Relaxed surfaces of NiPt2B (Pnma)

Miller indices refer to the conventional cell with roughly a = 5.4 Å, b = 5.5 Å, c = 6.6 Å. A slab's termination, or an adsorbate's site, needn't be the most stable one. Unless it was free, the lattice is the bulk crystal's, which may come from another functional.

A (102) slab (12 B, 12 Ni and 24 Pt atoms, net moment 9.1 μB), relaxed in r2SCAN:
48
Lattice="5.4479 0 0 0 12.6976 0 0 0 22.6858" pbc="T T F"
Ni 4.086 12.188 7.294
B 4.086 10.238 7.706
B 4.086 7.034 7.807
Pt 2.735 8.622 7.873
Pt 5.437 8.622 7.873
Ni 1.362 3.464 8.445
Ni 4.086 3.48 8.471
Pt 2.728 1.27 8.557
Pt 5.444 1.27 8.557
Pt 0.025 5.717 8.612
Pt 2.699 5.717 8.612
Pt 0.016 11.146 9.117
Pt 2.708 11.146 9.117
B 1.362 9.458 9.45
B 1.362 0.143 9.762
Ni 1.362 7.508 9.885
Ni 4.086 7.544 9.937
B 4.086 2.131 10.004
B 4.086 5.552 10.372
Pt 2.725 3.885 10.746
Pt 5.447 3.885 10.746
Pt 0.01 9.297 11.27
Pt 2.714 9.297 11.27
Ni 4.086 11.526 11.336
Pt 2.734 1.102 11.416
Pt 5.438 1.102 11.416
Ni 1.362 11.57 11.35
Pt 0.001 6.513 11.94
Pt 2.723 6.513 11.94
B 1.362 4.847 12.313
Ni 1.362 2.854 12.749
B 1.362 8.267 12.682
Ni 4.086 2.891 12.8
B 4.086 10.255 12.924
B 4.086 0.941 13.235
Pt 2.74 11.949 13.569
Pt 5.432 11.949 13.569
Pt 2.748 4.681 14.074
Pt 5.423 4.681 14.074
Pt 0.004 9.128 14.129
Pt 2.72 9.128 14.129
Ni 1.362 6.918 14.215
Ni 4.086 6.934 14.241
Pt 0.011 1.776 14.813
Pt 2.713 1.776 14.813
B 1.362 3.364 14.879
B 1.362 0.16 14.979
Ni 1.362 10.908 15.392

A (102) slab with H2O added as an adsorbate (12 B, 2 H, 12 Ni, 1 O and 24 Pt atoms, net moment 9.1 μB), relaxed in r2SCAN with the first 29 atoms held:
51
Lattice="5.4479 0 0 0 12.6976 0 0 0 22.6858" pbc="T T F"
Ni 4.086 12.188 6.044
B 4.086 10.238 6.456
B 4.086 7.034 6.557
Pt 2.735 8.622 6.623
Pt 5.437 8.622 6.623
Ni 1.362 3.464 7.195
Ni 4.086 3.48 7.221
Pt 2.728 1.27 7.307
Pt 5.444 1.27 7.307
Pt 0.025 5.717 7.362
Pt 2.699 5.717 7.362
Pt 0.016 11.146 7.867
Pt 2.708 11.146 7.867
B 1.362 9.458 8.2
B 1.362 0.143 8.512
Ni 1.362 7.508 8.635
Ni 4.086 7.544 8.687
B 4.086 2.131 8.754
B 4.086 5.552 9.122
Pt 2.725 3.885 9.496
Pt 5.447 3.885 9.496
Pt 0.01 9.297 10.02
Pt 2.714 9.297 10.02
Ni 4.086 11.526 10.086
Ni 1.362 11.57 10.1
Pt 2.734 1.102 10.166
Pt 5.438 1.102 10.166
Pt 0.001 6.513 10.69
Pt 2.723 6.513 10.69
B 1.361 4.848 11.064
B 1.37 8.267 11.433
Ni 1.362 2.859 11.495
Ni 4.085 2.89 11.55
B 4.074 10.242 11.677
B 4.08 0.932 11.979
Pt 2.723 11.939 12.332
Pt 5.423 11.945 12.316
Pt 2.749 4.68 12.825
Pt 5.421 4.682 12.824
Pt 2.705 9.147 12.891
Pt 5.446 9.122 12.864
Ni 1.368 6.918 12.961
Ni 4.076 6.941 12.989
Pt 0.01 1.778 13.556
Pt 2.714 1.779 13.557
B 1.361 3.367 13.631
B 1.361 0.167 13.714
Ni 1.331 10.938 14.23
H 4.992 10.055 15.587
O 0.146 10.775 15.84
H 5.048 11.574 15.845

A (102) slab with NH3 added as an adsorbate (12 B, 3 H, 1 N, 12 Ni and 24 Pt atoms, net moment 9.1 μB), relaxed in r2SCAN with the first 29 atoms held:
52
Lattice="5.4479 0 0 0 12.6976 0 0 0 22.6858" pbc="T T F"
Ni 4.086 12.188 6.044
B 4.086 10.238 6.456
B 4.086 7.034 6.557
Pt 2.735 8.622 6.623
Pt 5.437 8.622 6.623
Ni 1.362 3.464 7.195
Ni 4.086 3.48 7.221
Pt 2.728 1.27 7.307
Pt 5.444 1.27 7.307
Pt 0.025 5.717 7.362
Pt 2.699 5.717 7.362
Pt 0.016 11.146 7.867
Pt 2.708 11.146 7.867
B 1.362 9.458 8.2
B 1.362 0.143 8.512
Ni 1.362 7.508 8.635
Ni 4.086 7.544 8.687
B 4.086 2.131 8.754
B 4.086 5.552 9.122
Pt 2.725 3.885 9.496
Pt 5.447 3.885 9.496
Pt 0.01 9.297 10.02
Pt 2.714 9.297 10.02
Ni 4.086 11.526 10.086
Ni 1.362 11.57 10.1
Pt 2.734 1.102 10.166
Pt 5.438 1.102 10.166
Pt 0.001 6.513 10.69
Pt 2.723 6.513 10.69
B 1.362 4.848 11.063
B 1.368 8.268 11.435
Ni 1.363 2.859 11.495
Ni 4.086 2.889 11.55
B 4.078 10.24 11.682
B 4.081 0.926 11.976
Pt 2.721 11.928 12.331
Pt 5.422 11.939 12.316
Pt 2.751 4.677 12.827
Pt 5.425 4.681 12.825
Pt 0.007 9.123 12.868
Pt 2.71 9.145 12.89
Ni 1.373 6.916 12.962
Ni 4.079 6.94 12.988
Pt 0.014 1.772 13.553
Pt 2.718 1.77 13.555
B 1.364 3.359 13.626
B 1.365 0.156 13.72
Ni 1.341 10.931 14.242
H 4.72 10.918 15.502
N 0.218 10.818 15.865
H 0.264 9.923 16.34
H 0.368 11.559 16.542
